Relaxed point defects in Cd2ZnTe2Se (Cmc21)

Each is one defect in a periodic cell, named by the atoms that it adds and removes. Nearby atoms may have rearranged, and its site needn't be the most stable one. Unless it was free, the lattice is the bulk crystal's, which may come from another functional.

Cl in place of one Te atom (Cd16ClSe8Te15Zn8, charge -1), relaxed in r2SCAN:
48
Lattice="0 -7.6351 7.1929 0 -7.6351 -7.1929 13.3717 0 0" pbc="T T T"
Zn 6.779 -8.807 -3.709
Zn 13.178 -4.68 -3.705
Cd 11.461 -9.011 -3.577
Cd 2.623 -8.461 -3.613
Cd 4.128 -6.167 -3.627
Cd 8.741 -5.18 -3.604
Te 4.767 -10.268 -2.828
Te 8.921 -10.093 -2.845
Te 11.267 -6.251 -2.838
Se 0.302 -10.161 -2.679
Se 6.706 -6.588 -2.648
Cl 1.593 -5.397 -2.298
Zn 0.069 -10.317 -0.211
Zn 6.688 -6.6 -0.187
Zn 13.36 -2.644 -0.205
Zn 6.621 -14.202 -0.143
Cd 4.557 -2.456 -0.141
Cd 2.149 -13.938 -0.04
Cd 4.647 -10.14 -0.031
Cd 8.794 -10.106 -0.013
Cd 11.256 -6.249 -0.002
Cd 8.771 -2.461 0.003
Cd 11.311 -13.86 0.057
Cd 2.05 -6.209 0.188
Te 2.15 -8.957 0.722
Te 11.31 -8.988 0.735
Te 4.607 -5.198 0.724
Te 4.586 -12.827 0.829
Te 8.754 -12.834 0.75
Te 8.745 -5.196 0.785
Te 2.085 -1.378 0.754
Te 11.269 -1.331 0.778
Se 0.064 -12.503 1.002
Se 6.705 -8.768 0.979
Se 13.301 -4.823 0.989
Se 6.657 -1.14 0.959
Zn 6.556 -8.903 3.496
Zn 0.056 -4.734 3.475
Cd 2.201 -9.013 3.601
Cd 11.188 -8.783 3.563
Cd 4.627 -5.293 3.565
Cd 8.731 -5.193 3.63
Te 4.55 -10.418 4.258
Te 2.081 -6.263 4.319
Te 8.781 -10.084 4.359
Te 11.311 -6.097 4.407
Se 13.267 -10.109 4.512
Se 6.685 -6.663 4.557

Cl in place of one Te atom (Cd32ClSe16Te31Zn16, charge +1), relaxed in r2SCAN:
96
Lattice="0 -15.2702 0 -13.3717 -7.6351 0 0 -7.6351 -14.3859" pbc="T T T"
Cd -8.764 -25.372 -14.374
Cd -4.584 -25.372 -14.378
Cd -11.257 -21.544 -14.381
Cd -8.767 -17.727 -14.374
Cd -4.576 -17.73 -14.38
Te -11.265 -24.271 -13.632
Te -4.585 -20.455 -13.602
Te -8.762 -20.448 -13.609
Te -11.272 -16.614 -13.568
Te -2.076 -16.625 -13.611
Te -8.785 -12.83 -13.562
Te -4.583 -12.822 -13.609
Te -2.078 -9.008 -13.63
Se -0.003 -20.182 -13.457
Se -6.675 -24.006 -13.425
Se -13.35 -20.186 -13.427
Se -6.669 -16.372 -13.423
Zn -0.361 -19.976 -11.087
Zn -6.667 -24.034 -10.944
Zn -13.339 -20.172 -10.946
Zn -6.636 -16.386 -10.947
Cd -11.24 -24.233 -10.822
Cd -8.759 -20.456 -10.785
Cd -4.58 -20.463 -10.777
Cd -11.197 -16.687 -10.756
Cd -2.078 -16.585 -10.781
Cd -8.708 -12.818 -10.752
Cd -4.571 -12.812 -10.784
Cd -2.085 -9.04 -10.821
Te -8.785 -25.381 -9.996
Te -2.049 -21.582 -9.987
Te -11.261 -21.529 -10.009
Te -8.712 -17.723 -9.988
Te -4.554 -17.734 -10.007
Te -2.059 -13.871 -10.006
Te -4.577 -10.091 -10.003
Cl -11.034 -14.055 -9.903
Se -13.322 -25.612 -9.83
Se -6.672 -21.831 -9.827
Se -13.334 -17.955 -9.824
Se -6.657 -14.197 -9.813
Zn -13.346 -25.618 -7.329
Zn -6.658 -21.812 -7.337
Zn -13.356 -17.997 -7.335
Zn -6.641 -14.185 -7.327
Cd -11.251 -21.549 -7.179
Cd -8.729 -17.755 -7.156
Cd -4.567 -17.737 -7.171
Cd -2.069 -13.92 -7.173
Cd -8.758 -10.071 -7.16
Cd -4.572 -10.104 -7.17
Cd -11.197 -13.95 -7.143
Cd -2.08 -6.283 -7.133
Te -11.265 -24.27 -6.413
Te -8.75 -20.47 -6.407
Te -4.578 -20.46 -6.409
Te -11.25 -16.661 -6.447
Te -2.063 -16.647 -6.415
Te -8.736 -12.811 -6.448
Te -4.571 -12.827 -6.41
Te -2.069 -9.012 -6.416
Se -13.309 -12.574 -6.281
Se -13.344 -20.191 -6.227
Se -6.655 -16.375 -6.214
Se -6.658 -8.735 -6.216
Zn -13.337 -12.557 -3.769
Zn -13.349 -20.179 -3.742
Zn -6.654 -16.376 -3.727
Zn -6.665 -8.728 -3.727
Cd -8.763 -20.446 -3.579
Cd -11.25 -16.622 -3.59
Cd -2.071 -16.633 -3.579
Cd -8.768 -12.807 -3.588
Cd -4.577 -12.808 -3.579
Cd -11.259 -8.991 -3.582
Cd -2.084 -8.983 -3.583
Cd -4.578 -5.178 -3.573
Te -11.266 -21.533 -2.815
Te -8.755 -17.721 -2.818
Te -4.569 -17.722 -2.815
Te -11.258 -13.902 -2.83
Te -2.068 -13.899 -2.84
Te -8.76 -10.082 -2.82
Te -4.576 -10.081 -2.818
Te -2.062 -6.254 -2.839
Se -13.352 -17.973 -2.646
Se -6.674 -14.166 -2.636
Se -13.343 -10.359 -2.636
Se -6.675 -6.528 -2.615
Zn -13.36 -17.957 -0.166
Zn -6.673 -14.165 -0.151
Zn -13.352 -10.351 -0.148
Zn -6.674 -6.53 -0.133
Cd -11.253 -21.555 -0.001
Cd -2.115 -13.93 -0.024
Cd -2.078 -6.266 -0.007

Cl in place of one Te atom (Cd16ClSe8Te15Zn8, charge +1), relaxed in HSE06:
48
Lattice="0 -7.6351 7.1929 0 -7.6351 -7.1929 13.3717 0 0" pbc="T T T"
Zn 13.015 -4.713 -3.916
Zn 6.714 -8.785 -3.779
Cd 2.181 -9.064 -3.553
Cd 11.273 -9.032 -3.621
Cd 8.803 -5.19 -3.578
Cd 4.668 -5.181 -3.537
Te 4.641 -10.118 -2.781
Te 8.799 -10.11 -2.808
Te 11.315 -6.308 -2.792
Se 0.029 -10.339 -2.676
Cl 2.36 -6.449 -2.694
Se 6.712 -6.577 -2.634
Zn 6.685 -14.148 -0.158
Zn 13.355 -10.304 -0.195
Zn 6.706 -6.526 -0.149
Zn 0.005 -2.695 -0.147
Cd 2.121 -13.915 0.01
Cd 11.249 -13.926 -0.011
Cd 4.625 -10.134 0.048
Cd 8.792 -10.104 0.02
Cd 8.781 -2.48 0.005
Cd 4.569 -2.424 0.04
Cd 2.176 -6.307 0.055
Cd 11.28 -6.28 0.059
Te 2.113 -9.015 0.72
Te 4.576 -12.843 0.849
Te 8.783 -12.821 0.787
Te 11.281 -9.002 0.796
Te 4.612 -5.158 0.758
Te 8.791 -5.188 0.793
Te 11.277 -1.372 0.76
Te 2.082 -1.33 0.834
Se 13.365 -12.543 0.9
Se 0.057 -4.938 0.9
Se 6.692 -1.103 0.938
Se 6.693 -8.744 0.955
Zn 6.684 -8.792 3.436
Zn 0.022 -4.954 3.407
Cd 2.125 -8.965 3.544
Cd 11.274 -8.969 3.628
Cd 4.596 -5.195 3.596
Cd 8.777 -5.197 3.622
Te 4.556 -10.119 4.403
Te 8.792 -10.109 4.376
Te 2.107 -6.274 4.378
Te 11.289 -6.258 4.363
Se 0.047 -10.333 4.54
Se 6.676 -6.565 4.548

Cl in place of one Te atom (Cd16ClSe8Te15Zn8, atomic moments summing to 0.5 μB), relaxed in HSE06:
48
Lattice="0 -7.6351 7.1929 0 -7.6351 -7.1929 13.3717 0 0" pbc="T T T"
Zn 6.708 -8.779 -3.776
Zn 13.366 -4.951 -3.756
Cd 11.282 -9.031 -3.577
Cd 8.814 -5.209 -3.558
Cd 2.117 -8.96 -3.533
Cd 4.582 -5.207 -3.526
Te 4.604 -10.073 -2.809
Te 8.794 -10.111 -2.807
Te 11.33 -6.313 -2.807
Cl 1.979 -6.209 -2.792
Se 0.025 -10.365 -2.653
Se 6.699 -6.571 -2.643
Zn 6.696 -14.146 -0.167
Zn 0.003 -10.336 -0.163
Zn 6.711 -6.528 -0.159
Zn 0.023 -2.68 -0.173
Cd 2.129 -13.918 -0.032
Cd 11.3 -13.924 0.032
Cd 4.645 -10.137 0.019
Cd 8.818 -10.123 0.023
Cd 11.284 -6.312 0.022
Cd 8.806 -2.493 0.007
Cd 4.584 -2.427 0.016
Cd 2.131 -6.279 0.055
Te 2.132 -9.002 0.718
Te 4.602 -5.166 0.747
Te 4.588 -12.838 0.826
Te 8.803 -12.837 0.796
Te 11.297 -9.019 0.817
Te 8.804 -5.205 0.8
Te 11.291 -1.379 0.785
Te 2.099 -1.336 0.822
Se 6.715 -8.752 0.945
Se 0.022 -4.92 0.912
Se 6.712 -1.109 0.932
Se 0.049 -12.566 0.958
Zn 6.695 -8.788 3.437
Zn 0.007 -4.958 3.418
Cd 2.119 -8.979 3.559
Cd 4.616 -5.157 3.597
Cd 8.799 -5.207 3.643
Cd 11.303 -9.017 3.653
Te 2.118 -6.271 4.34
Te 4.577 -10.108 4.378
Te 8.798 -10.118 4.377
Te 11.302 -6.293 4.394
Se 0.062 -10.384 4.537
Se 6.685 -6.564 4.539

Cl in place of one Te atom (Cd16ClSe8Te15Zn8, charge -1), relaxed in HSE06:
48
Lattice="0 -7.6351 7.1929 0 -7.6351 -7.1929 13.3717 0 0" pbc="T T T"
Zn 6.77 -8.819 -3.755
Zn 13.158 -4.7 -3.692
Cd 11.448 -9.022 -3.581
Cd 2.619 -8.509 -3.611
Cd 4.141 -6.195 -3.628
Cd 8.744 -5.187 -3.601
Te 4.771 -10.271 -2.818
Te 8.917 -10.097 -2.848
Te 11.243 -6.276 -2.831
Se 0.289 -10.15 -2.666
Se 6.717 -6.594 -2.662
Cl 1.604 -5.399 -2.296
Zn 6.641 -14.158 -0.168
Zn 0.048 -10.294 -0.199
Zn 6.693 -6.547 -0.197
Zn 13.362 -2.648 -0.21
Cd 4.552 -2.448 -0.142
Cd 2.158 -13.931 -0.029
Cd 4.65 -10.13 -0.023
Cd 8.797 -10.093 -0.015
Cd 11.253 -6.243 0.003
Cd 8.779 -2.447 -0.001
Cd 11.307 -13.859 0.057
Cd 2.052 -6.201 0.188
Te 2.157 -8.951 0.724
Te 11.286 -8.968 0.744
Te 4.605 -5.178 0.742
Te 2.091 -1.373 0.746
Te 4.594 -12.82 0.849
Te 8.769 -12.812 0.761
Te 8.759 -5.173 0.788
Te 11.267 -1.324 0.779
Se 6.658 -1.127 0.921
Se 0.056 -12.51 1.006
Se 6.711 -8.748 0.961
Se 13.297 -4.838 1.012
Zn 6.577 -8.924 3.476
Zn 0.036 -4.751 3.51
Cd 2.206 -9.031 3.6
Cd 11.181 -8.799 3.564
Cd 4.623 -5.3 3.575
Cd 8.738 -5.194 3.628
Te 4.545 -10.419 4.259
Te 2.079 -6.284 4.322
Te 8.8 -10.102 4.361
Te 11.293 -6.126 4.415
Se 13.27 -10.11 4.507
Se 6.697 -6.662 4.531

F in place of one Se atom (Cd16FSe7Te16Zn8, charge +1), relaxed in r2SCAN:
48
Lattice="0 -7.6351 7.1929 0 -7.6351 -7.1929 13.3717 0 0" pbc="T T T"
Zn 6.682 -8.721 -3.771
Cd 2.103 -9.012 -3.623
Cd 4.628 -5.103 -3.578
Cd 8.736 -5.13 -3.557
Cd 11.26 -9.014 -3.544
Zn 0.005 -4.93 -3.038
Te 4.601 -10.059 -2.826
Te 8.753 -10.079 -2.827
Te 2.149 -6.289 -2.814
Te 11.222 -6.29 -2.805
Se 0.01 -10.362 -2.693
Se 6.673 -6.535 -2.644
Cd 10.802 -14.22 -0.246
Zn 0.146 -10.462 -0.236
Zn 6.677 -6.537 -0.165
Zn 6.617 -14.174 -0.144
Cd 2.075 -13.781 -0.087
Zn 0.017 -2.673 -0.094
Cd 4.637 -10.084 0.003
Cd 8.802 -10.067 -0.014
Cd 2.135 -6.306 0.047
Cd 8.724 -2.546 0.016
Cd 4.526 -2.417 0.045
Cd 11.292 -6.42 0.06
F 0.437 -12.301 0.34
Te 11.382 -9.19 0.741
Te 4.558 -12.797 0.792
Te 8.689 -12.786 0.8
Te 2.118 -9.043 0.774
Te 8.796 -5.258 0.76
Te 4.61 -5.154 0.771
Te 11.235 -1.45 0.822
Te 2.037 -1.226 0.763
Se -0.001 -4.928 0.919
Se 6.674 -1.104 0.948
Se 6.713 -8.722 0.96
Zn 6.681 -8.7 3.438
Zn 0.049 -4.907 3.396
Cd 11.234 -9.02 3.541
Cd 2.144 -9 3.59
Cd 8.741 -5.153 3.577
Cd 4.608 -5.14 3.595
Te 2.1 -6.266 4.31
Te 11.281 -6.271 4.258
Te 8.758 -10.056 4.378
Te 4.616 -10.047 4.407
Se 13.368 -10.243 4.622
Se 6.678 -6.52 4.568

F in place of one Se atom (Cd16FSe7Te16Zn8, atomic moments summing to 0.5 μB), relaxed in r2SCAN:
48
Lattice="0 -7.6351 7.1929 0 -7.6351 -7.1929 13.3717 0 0" pbc="T T T"
Zn 6.684 -8.722 -3.757
Zn 0 -4.792 -3.815
Cd 4.591 -5.167 -3.641
Cd 8.781 -5.17 -3.647
Cd 2.05 -9.016 -3.547
Cd 11.319 -9.013 -3.543
Te 2.052 -6.239 -2.919
Te 11.317 -6.237 -2.908
Te 4.593 -10.06 -2.819
Te 8.776 -10.06 -2.824
Se 6.686 -6.522 -2.654
Se -0.001 -10.413 -2.526
Zn 6.686 -6.547 -0.158
Zn -0.001 -2.768 -0.155
Zn 6.686 -14.176 -0.147
Cd 2.081 -6.318 -0.068
Cd 11.283 -6.314 -0.052
Cd 1.761 -13.932 0.028
Cd 11.613 -13.933 0.034
Zn 0.001 -10.402 0.03
Cd 4.613 -10.191 0.019
Cd 8.759 -10.188 0.014
Cd 4.576 -2.48 0.025
Cd 8.79 -2.479 0.016
Te 4.476 -12.922 0.724
Te 8.897 -12.92 0.718
Te 2.115 -9.045 0.778
Te 11.258 -9.046 0.783
Te 4.572 -5.222 0.755
Te 8.791 -5.215 0.766
Te 2.06 -1.41 0.802
Te 11.307 -1.411 0.806
Se 6.685 -8.767 0.948
Se 0.001 -4.967 0.939
Se 6.684 -1.12 0.949
F 13.364 -11.997 1.38
Zn 6.686 -8.739 3.443
Zn 0.002 -4.929 3.427
Cd 2.124 -8.945 3.611
Cd 11.254 -8.942 3.618
Cd 4.598 -5.148 3.595
Cd 8.774 -5.149 3.603
Te 4.599 -10.088 4.38
Te 8.775 -10.089 4.371
Te 2.095 -6.235 4.377
Te 11.279 -6.231 4.383
Se 0.004 -10.282 4.55
Se 6.684 -6.53 4.543

F in place of one Se atom (Cd32FSe15Te32Zn16, charge -1), relaxed in r2SCAN:
96
Lattice="0 -15.2702 0 -13.3717 -7.6351 0 0 -7.6351 -14.3859" pbc="T T T"
Cd -8.75 -25.498 -14.365
Cd -4.572 -25.382 -14.369
Cd -11.246 -21.557 -14.364
Cd -4.619 -17.869 -14.358
Cd -8.794 -17.757 -14.366
Cd -2.133 -13.915 -14.365
Cd -11.978 -29.111 -14.3
Cd -1.372 -21.49 -14.314
Zn -0.002 -17.98 -14.325
Te -4.324 -20.594 -13.704
Te -9.045 -12.949 -13.702
Te -11.227 -24.286 -13.591
Te -8.704 -20.493 -13.617
Te -11.276 -16.647 -13.645
Te -2.146 -16.642 -13.591
Te -4.673 -12.841 -13.618
Te -2.091 -9.006 -13.641
Se -6.691 -24.037 -13.443
Se -6.678 -16.403 -13.445
Se -0.001 -12.608 -13.412
F -0.01 -19.306 -12.752
Zn -6.676 -24.012 -10.962
Zn -6.695 -16.376 -10.964
Cd -4.579 -20.455 -10.905
Zn -0.009 -20.023 -10.907
Cd -8.8 -12.822 -10.901
Zn 0 -12.54 -10.929
Cd -11.256 -24.239 -10.763
Cd -8.772 -20.431 -10.791
Cd -11.296 -16.617 -10.84
Cd -2.117 -16.602 -10.764
Cd -4.602 -12.796 -10.79
Cd -2.077 -8.979 -10.834
Te -2.053 -21.496 -10.071
Te -11.325 -13.864 -10.07
Te -8.759 -25.374 -10.028
Te -11.27 -21.512 -9.997
Te -8.794 -17.699 -10.017
Te -4.611 -17.739 -10.026
Te -2.101 -13.874 -10
Te -4.575 -10.065 -10.011
Se -6.666 -21.798 -9.864
Se -6.71 -14.163 -9.866
Se -0.001 -10.333 -9.822
Se -0.002 -17.876 -9.741
Zn -6.668 -21.808 -7.375
Zn -6.704 -14.172 -7.378
Zn 0.001 -17.941 -7.275
Zn 0.001 -10.332 -7.337
Cd -11.271 -21.538 -7.161
Cd -8.789 -17.731 -7.181
Cd -4.591 -17.743 -7.196
Cd -11.297 -13.907 -7.23
Cd -2.096 -13.9 -7.161
Cd -8.778 -10.106 -7.197
Cd -4.58 -10.096 -7.177
Cd -2.072 -6.272 -7.23
Te -11.259 -24.262 -6.386
Te -8.754 -20.457 -6.426
Te -4.582 -20.47 -6.428
Te -11.286 -16.626 -6.386
Te -2.111 -16.624 -6.389
Te -8.788 -12.832 -6.426
Te -4.617 -12.823 -6.43
Te -2.085 -8.989 -6.385
Se -13.368 -20.168 -6.233
Se -6.684 -16.368 -6.242
Se -6.686 -8.734 -6.239
Se 0.001 -4.903 -6.225
Zn -13.361 -20.237 -3.729
Zn -6.681 -16.373 -3.747
Zn -6.688 -8.737 -3.743
Zn 0.001 -4.911 -3.731
Cd -8.794 -20.454 -3.586
Cd -8.784 -12.829 -3.589
Cd -4.578 -12.82 -3.589
Cd -4.587 -5.195 -3.591
Cd -11.317 -16.674 -3.531
Cd -2.095 -16.599 -3.545
Cd -11.278 -8.965 -3.543
Cd -2.058 -9.039 -3.526
Te -11.263 -21.531 -2.786
Te -8.773 -17.721 -2.826
Te -4.598 -17.741 -2.827
Te -11.286 -13.921 -2.813
Te -2.098 -13.89 -2.798
Te -8.771 -10.104 -2.827
Te -4.597 -10.09 -2.817
Te -2.084 -6.283 -2.815
Se -6.678 -14.172 -2.634
Se -6.694 -6.533 -2.632
Se -0.001 -2.72 -2.608
Se 0 -10.423 -2.504
Zn -6.558 -14.167 -0.131
Zn -6.818 -6.533 -0.129
Zn 0.001 -2.739 -0.098

F in place of one Se atom (Cd16FSe7Te16Zn8, charge +1), relaxed in HSE06:
48
Lattice="0 -7.6351 7.1929 0 -7.6351 -7.1929 13.3717 0 0" pbc="T T T"
Zn 6.671 -8.725 -3.77
Cd 2.109 -9.005 -3.615
Cd 4.62 -5.099 -3.578
Cd 8.741 -5.126 -3.557
Cd 11.26 -9.016 -3.545
Zn 0.009 -4.94 -3.025
Te 4.585 -10.063 -2.817
Te 8.759 -10.08 -2.832
Te 2.167 -6.293 -2.792
Te 11.21 -6.296 -2.786
Se 0.016 -10.361 -2.7
Se 6.671 -6.522 -2.654
Zn 6.619 -14.175 -0.152
Cd 10.817 -14.208 -0.231
Zn 0.142 -10.462 -0.233
Zn 6.67 -6.527 -0.165
Cd 2.082 -13.79 -0.088
Zn 0.011 -2.677 -0.096
Cd 4.629 -10.083 0.001
Cd 8.799 -10.073 -0.016
Cd 2.141 -6.316 0.045
Cd 8.737 -2.545 0.015
Cd 4.525 -2.423 0.043
Cd 11.29 -6.413 0.053
F 0.428 -12.32 0.327
Te 11.371 -9.163 0.744
Te 4.56 -12.791 0.796
Te 8.696 -12.789 0.804
Te 2.125 -9.037 0.77
Te 8.805 -5.256 0.76
Te 4.591 -5.156 0.779
Te 11.23 -1.44 0.828
Te 2.045 -1.236 0.769
Se 0.004 -4.947 0.901
Se 6.676 -1.115 0.942
Se 6.707 -8.726 0.954
Zn 6.677 -8.705 3.44
Zn 0.048 -4.914 3.385
Cd 11.231 -9.013 3.55
Cd 2.15 -8.994 3.582
Cd 4.602 -5.134 3.595
Cd 8.75 -5.15 3.576
Te 2.108 -6.262 4.307
Te 11.274 -6.268 4.265
Te 4.604 -10.052 4.411
Te 8.763 -10.061 4.384
Se 0.003 -10.237 4.612
Se 6.678 -6.506 4.552

F in place of one Se atom (Cd16FSe7Te16Zn8, atomic moments summing to 0.4 μB), relaxed in HSE06:
48
Lattice="0 -7.6351 7.1929 0 -7.6351 -7.1929 13.3717 0 0" pbc="T T T"
Zn 6.685 -8.726 -3.757
Zn 13.368 -4.801 -3.81
Cd 4.584 -5.164 -3.642
Cd 8.791 -5.167 -3.649
Cd 2.052 -9.017 -3.547
Cd 11.318 -9.013 -3.542
Te 2.054 -6.245 -2.908
Te 11.313 -6.244 -2.89
Te 4.582 -10.066 -2.813
Te 8.787 -10.066 -2.819
Se 6.688 -6.507 -2.673
Se -0.001 -10.408 -2.519
Zn 6.684 -14.166 -0.15
Zn 6.686 -6.557 -0.169
Cd 2.087 -6.321 -0.068
Cd 11.276 -6.319 -0.054
Zn 13.369 -2.755 -0.147
Cd 1.772 -13.947 0.026
Cd 11.602 -13.95 0.033
Zn 13.37 -10.388 0.04
Cd 4.61 -10.193 0.016
Cd 8.765 -10.19 0.012
Cd 4.57 -2.479 0.02
Cd 8.799 -2.479 0.012
Te 4.468 -12.913 0.735
Te 8.903 -12.913 0.724
Te 2.131 -9.034 0.778
Te 11.24 -9.033 0.787
Te 4.574 -5.223 0.761
Te 8.793 -5.22 0.764
Te 2.064 -1.4 0.811
Te 11.303 -1.402 0.819
Se 6.687 -8.782 0.941
Se 13.37 -4.979 0.915
Se 6.686 -1.123 0.943
F 13.362 -12.006 1.378
Zn 6.687 -8.74 3.44
Zn 0.001 -4.922 3.411
Cd 2.126 -8.946 3.61
Cd 11.25 -8.942 3.616
Cd 4.588 -5.146 3.598
Cd 8.785 -5.147 3.603
Te 4.592 -10.093 4.379
Te 8.783 -10.096 4.37
Te 2.086 -6.236 4.379
Te 11.289 -6.231 4.392
Se 0.001 -10.28 4.549
Se 6.685 -6.517 4.532

F in place of one Se atom (Cd16FSe7Te16Zn8, charge -1), relaxed in HSE06:
48
Lattice="0 -7.6351 7.1929 0 -7.6351 -7.1929 13.3717 0 0" pbc="T T T"
Zn 6.685 -8.745 -3.784
Cd 4.574 -5.18 -3.706
Cd 8.799 -5.183 -3.722
Zn 13.364 -4.754 -3.703
Cd 2.053 -9.036 -3.57
Cd 11.325 -9.029 -3.568
Te 2.056 -6.256 -2.897
Te 11.307 -6.253 -2.876
Te 4.593 -10.088 -2.826
Te 8.782 -10.083 -2.828
Se 6.688 -6.518 -2.711
Se 0 -10.413 -2.519
Zn 6.686 -6.598 -0.208
Zn 6.68 -14.131 -0.134
Cd 2.092 -6.302 -0.061
Zn -0.001 -2.723 -0.058
Cd 4.604 -10.253 0.012
Cd 8.773 -10.252 0.01
Cd 11.264 -6.298 -0.04
Cd 4.57 -2.49 -0.002
Cd 8.794 -2.494 -0.006
Cd 1.416 -13.888 0.062
Cd 11.976 -13.907 0.054
Zn 13.37 -10.346 0.059
Te 4.394 -12.97 0.683
Te 8.973 -12.971 0.667
Te 4.6 -5.232 0.724
Te 8.76 -5.227 0.746
Te 2.149 -9.013 0.772
Te 11.223 -9.013 0.784
Te 2.112 -1.393 0.804
Te 11.255 -1.398 0.808
Se 6.687 -8.818 0.917
Se -0.001 -4.983 0.937
Se 6.683 -1.13 0.919
F 13.362 -11.701 1.622
Zn 6.69 -8.75 3.426
Zn 0.005 -4.979 3.444
Cd 2.115 -8.937 3.608
Cd 11.261 -8.936 3.62
Cd 4.584 -5.169 3.556
Cd 8.785 -5.167 3.58
Te 8.782 -10.118 4.35
Te 4.594 -10.112 4.351
Te 2.125 -6.251 4.386
Te 11.253 -6.247 4.392
Se 6.681 -6.527 4.523
Se 0.002 -10.23 4.64

Sb in place of one Cd atom (Cd15SbSe8Te16Zn8, charge +3), loosely relaxed in r2SCAN:
48
Lattice="0 -7.6351 7.1929 0 -7.6351 -7.1929 13.3717 0 0" pbc="T T T"
Zn 6.706 -8.724 -3.737
Zn 13.363 -4.928 -3.681
Cd 11.249 -8.96 -3.557
Cd 8.759 -5.143 -3.561
Cd 2.101 -8.942 -3.52
Cd 4.588 -5.181 -3.498
Te 8.769 -10.087 -2.851
Te 4.585 -10.049 -2.836
Te 2.086 -6.239 -2.824
Te 11.269 -6.238 -2.839
Se 0.012 -10.313 -2.649
Se 6.678 -6.536 -2.639
Zn 6.794 -14.332 -0.267
Zn 0.022 -10.293 -0.193
Zn 6.694 -6.542 -0.161
Zn 13.237 -2.733 -0.196
Cd 8.77 -10.078 -0.052
Cd 4.74 -2.524 -0.067
Cd 11.123 -13.968 -0.044
Sb 2.114 -13.927 -0.004
Cd 4.561 -10.005 -0.028
Cd 2.089 -6.277 0.012
Cd 11.329 -6.311 0.004
Cd 8.806 -2.525 -0.01
Te 4.606 -12.884 0.736
Te 8.802 -5.241 0.735
Te 2.118 -1.347 0.731
Te 8.645 -12.784 0.788
Te 11.282 -9.059 0.78
Te 2.076 -8.992 0.817
Te 4.571 -5.189 0.817
Te 11.263 -1.356 0.807
Se 0.008 -12.575 0.915
Se 6.673 -8.741 0.926
Se 0.038 -4.874 0.996
Se 6.719 -1.138 0.967
Zn 6.723 -8.742 3.386
Cd 8.796 -5.144 3.545
Zn 13.281 -4.849 3.467
Cd 2.101 -9.112 3.632
Cd 11.239 -8.974 3.597
Cd 4.725 -5.097 3.626
Te 4.627 -10.079 4.329
Te 8.77 -10.067 4.366
Te 2.13 -6.267 4.421
Te 11.277 -6.25 4.361
Se 13.335 -10.342 4.545
Se 6.728 -6.559 4.506

Sb in place of one Cd atom (Cd15SbSe8Te16Zn8, charge -1), loosely relaxed in r2SCAN:
48
Lattice="0 -7.6351 7.1929 0 -7.6351 -7.1929 13.3717 0 0" pbc="T T T"
Cd 2.073 -9.044 -3.819
Zn 6.68 -8.762 -3.738
Zn 13.248 -4.956 -3.708
Cd 4.544 -5.207 -3.611
Cd 8.762 -5.19 -3.596
Cd 11.219 -8.988 -3.537
Te 2.034 -6.312 -2.912
Te 4.558 -10.061 -2.811
Te 8.739 -10.113 -2.763
Se 0.019 -10.364 -2.726
Te 11.198 -6.302 -2.72
Se 6.655 -6.552 -2.637
Se 13.296 -2.758 -2.595
Zn 0.927 -10.839 -0.5
Zn 6.701 -14.226 -0.155
Zn 6.69 -6.543 -0.151
Sb 1.99 -13.165 -0.094
Cd 2.039 -6.288 -0.078
Zn 0.061 -2.834 -0.116
Cd 4.659 -9.935 0.037
Cd 4.565 -2.582 0.041
Cd 8.785 -2.436 0.012
Cd 11.228 -14.047 0.051
Cd 8.936 -10.09 0.094
Cd 11.117 -6.387 0.123
Te 2.112 -1.449 0.616
Te 4.761 -12.683 0.749
Te 11.427 -9.038 0.715
Te 8.743 -12.86 0.774
Te 4.567 -5.29 0.781
Te 8.698 -5.133 0.818
Te 11.307 -1.469 0.826
Te 2.143 -8.96 0.861
Se 13.295 -5.029 0.942
Se 6.804 -8.715 0.982
Se 6.647 -1.135 0.965
Se 12.841 -12.297 1.122
Zn 0.006 -4.927 3.4
Cd 11.26 -8.985 3.485
Zn 6.691 -8.755 3.455
Cd 8.799 -5.192 3.647
Cd 4.604 -5.142 3.61
Cd 2.071 -9.118 3.725
Te 2.106 -6.327 4.312
Te 4.625 -10.132 4.386
Te 8.78 -10.091 4.376
Te 11.297 -6.291 4.402
Se 6.671 -6.557 4.562

Sb in place of one Cd atom (Cd15SbSe8Te16Zn8, charge -3), loosely relaxed in r2SCAN:
48
Lattice="0 -7.6351 7.1929 0 -7.6351 -7.1929 13.3717 0 0" pbc="T T T"
Cd 4.428 -6.273 -4.066
Cd 8.675 -5.104 -3.794
Zn 13.264 -4.839 -3.839
Zn 6.685 -8.748 -3.747
Cd 11.213 -8.956 -3.603
Cd 1.908 -8.943 -3.606
Te 4.493 -9.994 -2.882
Te 11.165 -6.209 -2.863
Te 8.741 -10.104 -2.778
Te 1.893 -6.244 -2.719
Se 13.246 -10.37 -2.607
Se 6.694 -6.535 -2.643
Zn 5.891 -14.413 -0.319
Zn 6.69 -6.422 -0.156
Zn 13.293 -2.778 -0.216
Zn 13.303 -10.399 -0.088
Cd 4.504 -9.778 -0.076
Cd 4.606 -2.295 -0.084
Cd 11.209 -6.326 -0.046
Cd 8.859 -2.417 -0.021
Cd 11.505 -13.778 0.097
Cd 8.684 -10.238 0.095
Cd 2.077 -6.24 0.066
Sb 3.468 -14.179 0.545
Te 8.946 -12.972 0.635
Te 4.584 -5.108 0.74
Te 11.205 -9.021 0.765
Te 1.989 -8.936 0.836
Te 8.793 -5.12 0.8
Te 2.007 -1.597 0.794
Te 11.327 -1.323 0.758
Se 13.266 -4.953 0.922
Se 0.229 -12.54 0.961
Te 5.527 -12.042 1.044
Se 6.745 -8.566 0.961
Se 6.797 -1.128 0.973
Zn 13.358 -4.942 3.407
Zn 6.476 -8.713 3.457
Cd 11.205 -8.966 3.601
Cd 4.402 -5.154 3.566
Cd 2.164 -8.836 3.711
Cd 8.745 -5.2 3.666
Te 4.523 -10.217 4.335
Te 8.681 -10.047 4.332
Te 11.256 -6.265 4.395
Se 13.331 -10.297 4.51
Se 6.55 -6.488 4.514
Te 1.981 -6.168 4.509
